Relaxed structures from a DFT study of Si on Ni's site paired with one Ni vacancy in NiSi (Pnma)

They can include metastable forms and reference structures, such as a clean host or a free molecule. Learned potentials proposed many of the starting structures, and made any amorphous part.

A periodic cell (Ni46Si49), relaxed in r2SCAN:
95
Lattice="0 0 -11.1402 0 10.0322 -5.5701 10.2218 0 5.5701" pbc="T T T"
Si 1.644 5.856 -13.466
Si 1.629 9.197 -13.459
Ni 0.043 4.192 -12.888
Ni 0.036 7.514 -12.873
Ni 2.597 7.523 -12.195
Si 4.221 5.852 -11.594
Si 4.207 9.2 -11.618
Si 0.919 4.196 -10.678
Si 0.907 7.524 -10.685
Si 6.038 7.511 -10.673
Si 0.933 0.833 -10.575
Ni 2.509 2.515 -10.095
Ni 7.632 5.784 -10.067
Ni 2.517 5.855 -10.094
Ni 2.522 9.202 -10.105
Ni 7.62 9.2 -10.086
Ni 5.028 2.507 -9.424
Ni 5.074 5.855 -9.401
Ni 5.084 9.203 -9.425
Ni 10.166 9.178 -9.394
Si 3.447 0.827 -8.824
Si 3.453 4.188 -8.814
Si 3.49 7.515 -8.838
Si 8.571 7.498 -8.825
Si 6.753 2.517 -8.005
Si 1.634 2.512 -7.881
Si 1.623 5.833 -7.897
Si 6.753 5.859 -7.873
Si 1.704 9.119 -7.941
Si 6.752 9.187 -7.901
Ni 5.148 0.844 -7.32
Ni 0.022 0.866 -7.29
Ni 0.017 4.154 -7.291
Ni 5.152 4.172 -7.314
Ni 0.046 7.504 -7.309
Ni 5.149 7.532 -7.303
Ni 7.738 0.864 -6.68
Ni 2.6 0.835 -6.63
Ni 2.591 4.18 -6.622
Ni 7.695 4.157 -6.644
Ni 2.6 7.504 -6.625
Ni 7.71 7.546 -6.618
Si 9.289 5.841 -6.057
Si 4.205 2.507 -6.036
Si 9.308 2.598 -5.957
Si 4.204 5.846 -6.047
Si 4.2 9.204 -6.027
Si 9.321 9.199 -6.036
Si 0.917 0.836 -5.133
Si 6.038 0.844 -5.144
Si 0.901 4.181 -5.119
Si 6.027 4.171 -5.117
Si 0.914 7.505 -5.107
Si 6.035 7.544 -5.107
Ni 2.515 2.506 -4.529
Ni 7.615 2.5 -4.497
Ni 2.524 5.85 -4.522
Ni 7.622 5.862 -4.527
Ni 2.504 9.181 -4.531
Ni 7.636 9.248 -4.511
Ni 5.08 5.863 -3.856
Ni 10.17 5.859 -3.852
Ni 5.089 2.497 -3.832
Ni 10.17 2.521 -3.813
Ni 5.066 9.191 -3.829
Ni 10.194 9.217 -3.828
Si 3.512 4.195 -3.264
Si 8.584 7.547 -3.262
Si 3.483 0.834 -3.247
Si 8.566 0.829 -3.233
Si 8.569 4.194 -3.249
Si 3.469 7.521 -3.246
Si 1.728 2.596 -2.36
Si 6.764 2.507 -2.282
Si 6.754 5.866 -2.344
Si 6.765 9.195 -2.313
Ni 5.163 0.836 -1.719
Ni 5.17 4.176 -1.72
Ni 5.155 7.525 -1.734
Ni 2.531 0.834 -1.084
Ni 7.701 4.211 -1.064
Ni 7.706 7.502 -1.051
Ni 7.701 0.808 -1.048
Ni 2.617 4.205 -1.043
Si 4.205 2.504 -0.463
Si 9.31 5.84 -0.459
Si 9.183 2.515 -0.377
Si 9.294 9.116 -0.418
Si 6.029 0.854 0.496
Si 6.057 4.148 0.505
Ni 10.211 2.491 1.735
Ni 10.183 5.846 1.734
Si 8.425 1.054 2.099
Si 8.585 4.082 2.28
Si 10.192 0.849 3.794

A periodic cell (Ni46Si49), relaxed in r2SCAN:
95
Lattice="0 0 -11.1402 0 10.0322 -5.5701 10.2218 0 5.5701" pbc="T T T"
Si 1.649 5.861 -13.464
Si 1.658 9.201 -13.469
Ni 0.022 4.212 -12.91
Ni 0.034 7.528 -12.874
Ni 2.607 7.53 -12.205
Si 4.192 5.85 -11.607
Si 4.227 9.187 -11.631
Si 0.919 0.884 -10.679
Si 0.861 4.127 -10.709
Si 0.938 7.529 -10.683
Si 6.058 7.574 -10.682
Ni 2.504 2.505 -10.104
Ni 2.502 5.826 -10.103
Ni 7.625 5.974 -10.115
Ni 2.554 9.199 -10.098
Ni 5.115 9.246 -9.462
Ni 5.072 2.507 -9.429
Ni 5.051 5.873 -9.428
Ni 10.19 9.206 -9.422
Si 3.478 0.839 -8.82
Si 3.455 4.172 -8.84
Si 3.476 7.528 -8.844
Si 8.571 7.635 -8.836
Si 1.655 2.487 -7.889
Si 6.755 2.455 -7.916
Si 1.658 5.84 -7.898
Si 6.74 5.887 -7.941
Si 1.674 9.174 -7.921
Si 6.763 9.151 -7.935
Ni 5.132 4.191 -7.351
Ni 5.188 0.827 -7.311
Ni 0.049 7.51 -7.342
Ni 5.148 7.545 -7.312
Ni 0.083 0.813 -7.232
Ni 0.073 4.168 -7.24
Si 8.973 2.428 -6.806
Ni 7.637 4.23 -6.668
Ni 2.63 0.83 -6.61
Ni 2.6 4.156 -6.624
Ni 2.599 7.528 -6.636
Ni 7.7 7.494 -6.612
Si 4.154 5.876 -6.079
Si 9.302 5.851 -6.052
Si 4.246 2.477 -6.042
Si 4.183 9.198 -6.03
Si 9.321 9.166 -5.983
Si 6.305 0.655 -5.268
Ni 8.783 0.925 -5.181
Si 5.906 4.264 -5.205
Si 0.935 0.826 -5.055
Si 0.931 4.16 -5.058
Si 0.907 7.536 -5.126
Si 6.028 7.528 -5.101
Ni 7.608 5.809 -4.554
Ni 2.547 2.502 -4.526
Si 7.638 2.686 -4.477
Ni 2.512 5.85 -4.517
Ni 2.489 9.216 -4.528
Ni 7.611 9.184 -4.519
Ni 5.262 2.446 -3.923
Ni 5.04 5.85 -3.862
Ni 10.208 5.851 -3.862
Ni 10.182 2.51 -3.763
Ni 5.068 9.187 -3.834
Ni 10.173 9.167 -3.822
Si 3.493 0.851 -3.273
Si 3.487 4.154 -3.261
Si 3.462 7.532 -3.266
Si 8.566 7.481 -3.303
Si 8.644 4.289 -3.14
Si 8.578 0.636 -3.037
Si 6.732 5.818 -2.376
Si 1.646 2.487 -2.331
Si 6.77 9.236 -2.286
Si 6.728 2.51 -2.137
Ni 5.154 0.808 -1.756
Ni 5.142 7.496 -1.755
Ni 0.037 0.672 -1.734
Ni 5.15 4.184 -1.738
Ni 2.577 0.835 -1.072
Ni 2.584 4.164 -1.065
Ni 7.663 7.467 -1.137
Ni 7.71 0.804 -0.983
Ni 7.721 4.232 -1.007
Si 4.197 2.497 -0.484
Si 9.333 5.874 -0.453
Si 9.136 8.984 -0.456
Si 9.323 2.492 -0.43
Si 5.993 0.819 0.452
Si 6.032 4.205 0.481
Ni 7.617 2.502 1.028
Ni 10.19 5.863 1.732
Ni 10.136 2.487 1.797
Si 8.549 4.255 2.23
Si 8.52 0.805 2.369
